Relaxed surfaces of NaSc6Hf7N14 (R-3)

Miller indices refer to the conventional cell with roughly a = 8.4 Å, c = 15.7 Å. A slab's termination, or an adsorbate's site, needn't be the most stable one. Unless it was free, the lattice is the bulk crystal's, which may come from another functional.

A (3-1-24) slab (35 Hf, 70 N, 5 Na and 30 Sc atoms), relaxed in r2SCAN:
140
Lattice="7.1482 0 0 -2.842 20.002 0 0 0 24.2422" pbc="T T F"
Na 1.463 18.586 7.239
N 6.4 5.016 7.47
N 5.088 0.871 7.64
N 0.699 2.152 7.63
N 2.194 6.46 7.65
N 4.978 7.851 7.648
N 0.772 9.304 7.643
N 3.555 10.693 7.611
N -0.668 12.137 7.633
N 2.13 13.54 7.606
N -2.087 14.996 7.638
N 0.675 16.281 7.592
N 3.756 17.841 7.625
N -0.83 19.316 7.612
Hf 0.005 0.03 7.7
Sc 2.872 1.434 7.681
Hf 5.766 2.914 7.744
N 3.624 3.613 7.666
Sc 1.432 4.314 7.701
Hf 4.337 5.73 7.745
Sc 0.002 7.129 7.71
Sc 5.725 9.988 7.706
Hf 1.46 11.424 7.683
Sc 4.299 12.841 7.697
Hf 0.029 14.283 7.72
Sc 2.872 15.722 7.659
Hf -1.343 17.191 7.697
Hf 2.886 8.572 7.753
N 1.429 11.428 9.721
N 7.137 0.003 9.789
N 2.893 1.444 9.832
N 5.703 2.799 9.818
N 4.222 5.732 9.813
N 2.863 8.576 9.828
N 4.321 12.869 9.844
N 0.007 14.274 9.805
N 2.902 15.74 9.812
N -1.402 17.151 9.781
Hf 3.545 17.874 9.814
Hf 4.983 0.674 9.861
Sc 0.751 2.174 9.906
Hf 3.608 3.572 9.91
N 1.536 4.285 9.852
Na -0.694 5.013 9.9
Hf 2.109 6.414 9.923
N 0.057 7.228 9.857
Sc 5.06 7.86 9.939
Hf 0.724 9.311 9.942
N -1.389 10.011 9.854
Sc 3.611 10.738 9.939
Hf -0.704 12.133 9.932
Sc 2.183 13.581 9.914
Hf 5.001 15.005 9.893
Sc 0.781 16.477 9.875
N 1.483 18.591 9.922
Sc -0.639 19.294 9.863
N 3.605 17.877 12.005
Sc 0.012 0.003 12.114
N 5.028 0.72 12.095
Hf 2.885 1.441 12.121
N 0.742 2.162 12.147
Sc 5.759 2.879 12.129
N 3.599 3.58 12.121
Hf 1.44 4.304 12.097
Sc 4.328 5.71 12.134
N 2.169 6.431 12.133
Hf 0.021 7.11 12.134
N 5.04 7.86 12.144
Sc 2.881 8.585 12.128
N 0.725 9.216 12.113
Hf -1.358 10.014 12.131
N 3.682 10.707 12.145
Na 1.464 11.442 12.121
N -0.754 12.177 12.097
Hf 4.286 12.87 12.111
N 2.203 13.668 12.129
Sc 0.047 14.299 12.114
N -2.111 15.024 12.098
Hf 2.908 15.774 12.108
N 0.759 16.453 12.109
Sc -1.4 17.174 12.108
Hf 1.488 18.58 12.145
N -0.671 19.304 12.121
N -0.677 5.007 12.237
Sc 5.019 0.708 14.336
N 1.445 4.293 14.32
Hf 5.075 7.879 14.349
Sc 0.745 9.303 14.328
Hf 3.633 10.752 14.311
Sc -0.682 12.146 14.304
Hf 2.204 13.573 14.3
Sc -2.131 15.024 14.303
Hf 0.819 16.47 14.32
Na 3.622 17.871 14.343
Hf -0.679 19.312 14.332
N 0.067 0.083 14.424
N 2.877 1.438 14.41
Hf 0.788 2.208 14.381
Sc 3.567 3.59 14.379
Hf -0.616 5.01 14.428
Sc 2.147 6.407 14.368
N 0.026 7.144 14.431
N 2.921 8.61 14.437
N -1.393 10.015 14.398
N 4.318 12.873 14.388
N 0.065 14.308 14.414
N 2.872 15.656 14.386
N -1.294 17.152 14.429
N 1.392 18.599 14.39
N 5.781 2.879 14.454
N 4.33 5.733 14.462
N 1.499 11.456 14.521
Hf 5.765 2.852 16.542
Hf 4.271 5.693 16.545
Hf 2.899 8.601 16.522
Sc -1.371 10.043 16.546
Sc 4.351 12.896 16.536
Hf 0.043 14.313 16.49
Sc 2.926 15.755 16.533
Hf -1.408 17.154 16.497
Sc 1.496 18.57 16.541
Hf -2.838 19.97 16.498
N 5.071 0.73 16.612
Sc 2.898 1.448 16.561
N 0.682 2.011 16.602
N 3.758 3.568 16.63
N 6.32 5.043 16.617
Sc 0.056 7.162 16.583
N 5.015 7.888 16.604
N 0.799 9.344 16.637
N 3.596 10.747 16.609
Hf 1.468 11.46 16.559
N -0.627 12.191 16.631
N 2.156 13.58 16.599
N -2.05 15.033 16.594
N 0.734 16.424 16.592
N -0.696 19.271 16.576
N 2.253 6.603 16.651
N 3.677 17.868 16.772
Na 1.465 4.298 17.003

A (2-1-13) slab (28 Hf, 56 N, 4 Na and 24 Sc atoms), relaxed in r2SCAN with the first 40 atoms held:
112
Lattice="7.1482 0 0 2.1531 13.7581 0 0 0 28.0353" pbc="T T F"
N 4.332 3.778 11.805
Sc 2.17 4.485 11.81
N 7.145 5.189 11.917
Hf 5.013 5.876 12.033
N 2.903 6.609 12.187
Sc 7.88 7.324 12.284
N 5.698 7.929 12.373
Hf 3.635 8.727 12.529
N 1.558 9.411 12.653
Na 6.459 10.131 12.76
N 4.213 10.851 12.866
Hf 2.135 11.535 12.99
N 7.22 12.333 13.146
Sc 5.039 12.938 13.235
N 2.867 13.653 13.332
Hf 5.753 0.628 13.486
N 3.62 1.314 13.602
Sc 1.447 2.018 13.709
N 6.433 2.726 13.714
Hf 4.33 3.411 13.965
N 2.182 4.131 14.071
Sc 7.162 4.821 14.174
N 5.01 5.522 14.273
Hf 2.885 6.238 14.402
N 7.909 6.954 14.531
Sc 5.756 7.655 14.63
N 3.588 8.345 14.734
Hf 1.44 9.065 14.84
N 6.486 9.75 15.09
Sc 4.323 10.458 15.095
N 2.15 11.162 15.202
Hf 7.166 11.848 15.319
N 5.056 12.581 15.473
Sc 2.885 13.296 15.569
N 5.698 0.143 15.658
Hf 3.635 0.941 15.814
N 1.558 1.625 15.938
Na 6.459 2.345 16.045
N 4.213 3.065 16.152
Hf 2.135 3.749 16.275
N 6.942 6.268 7.581
Sc 5.018 6.969 7.685
N 2.899 7.579 7.822
Hf 7.978 8.021 7.915
N 5.743 8.882 8.027
Sc 3.547 9.558 8.197
N 8.55 10.216 8.195
Hf 6.489 10.885 8.386
N 4.338 11.616 8.47
Sc 2.149 12.302 8.643
N 7.139 12.979 8.669
N 0.761 0.63 8.927
Hf 5.041 13.666 8.905
Sc 5.726 1.332 9.081
N 3.528 1.894 9.125
Na 4.276 4.121 9.205
Hf 1.513 2.716 9.355
N 6.591 3.363 9.385
Hf 7.143 5.462 9.465
N 2.009 4.8 9.654
N 5.04 6.386 9.798
Sc 2.86 6.874 9.883
N 7.881 7.679 9.992
Hf 5.75 8.421 10.256
N 3.627 9.13 10.332
N 6.44 10.524 10.407
Sc 8.619 9.816 10.477
Hf 4.3 11.213 10.715
N 2.174 11.923 10.78
Sc 7.184 12.613 10.941
N 5.02 13.317 10.981
Hf 0.71 0.253 11.151
N 5.752 0.995 11.23
Sc 3.631 1.697 11.382
N 1.445 2.378 11.423
Hf 6.414 3.127 11.561
N 7.203 4.529 16.462
Sc 5.013 5.147 16.477
N 2.867 5.868 16.643
Hf 7.931 6.633 16.749
N 5.773 7.284 16.913
Sc 3.569 7.991 16.964
N 1.439 8.689 17.005
Hf 6.516 9.385 17.242
N 4.33 10.077 17.375
Sc 2.142 10.754 17.412
N 7.172 11.487 17.579
Hf 5.061 12.217 17.655
N 2.914 12.914 17.808
Sc 7.874 13.614 17.876
N 3.584 0.579 18.073
Hf 1.495 1.341 18.199
Sc 4.299 2.769 18.418
N 2.144 3.426 18.45
Hf 7.156 4.167 18.512
N 6.516 1.987 18.565
N 5.064 4.852 18.69
Sc 2.905 5.554 18.789
N 7.826 6.101 18.91
Hf 5.753 6.932 18.981
N 3.746 7.591 19.177
N 6.319 9.039 19.407
Hf 4.265 9.679 19.434
Na 1.456 8.233 19.71
N 2.23 10.491 19.672
Sc 7.191 11.093 19.719
N 5.016 11.814 19.88
Hf 2.907 12.449 19.857
N 7.947 13.206 20.145
Sc 3.513 0.104 20.219
N 1.354 0.71 20.325
Hf 6.526 1.308 20.49
